Relaxed structures from a DFT study of the gas-phase oxidative addition Mo(CO)5 + H2O → MoH(OH)(CO)5

They can include metastable forms and fragments. Learned potentials proposed many of the starting structures.

A free molecule (5 C, 2 H, 1 Mo and 6 O atoms, singlet), relaxed in ωB97X-D3(BJ):
14
pbc="F F F"
Mo -0.022 0.049 0.025
C 0.507 1.141 -1.54
O 0.819 1.763 -2.461
C 1.499 0.258 1.427
O 2.327 0.366 2.196
C 1.261 -1.339 -0.827
O 1.969 -2.107 -1.274
C -1.42 1.213 1.097
O -2.172 1.816 1.69
C -1.701 -0.447 -1.165
O -2.615 -0.746 -1.76
H 0.565 1.668 -0.025
O -0.82 -1.492 1.142
H -0.197 -2.144 1.476

The reactants' complex (5 C, 2 H, 1 Mo and 6 O atoms, singlet), relaxed in ωB97X-D3(BJ):
14
pbc="F F F"
Mo -0.136 -0.047 -0.035
C -1.604 -0.921 -0.995
O -2.466 -1.436 -1.561
C 0.13 -1.796 1.004
O 0.224 -2.801 1.542
C -0.514 1.639 -1.14
O -0.777 2.542 -1.791
C 1.143 -0.713 -1.485
O 1.811 -1.113 -2.325
C -1.481 0.592 1.394
O -2.268 0.918 2.153
O 1.599 1.023 1.157
H 2.052 1.699 0.637
H 2.289 0.413 1.447
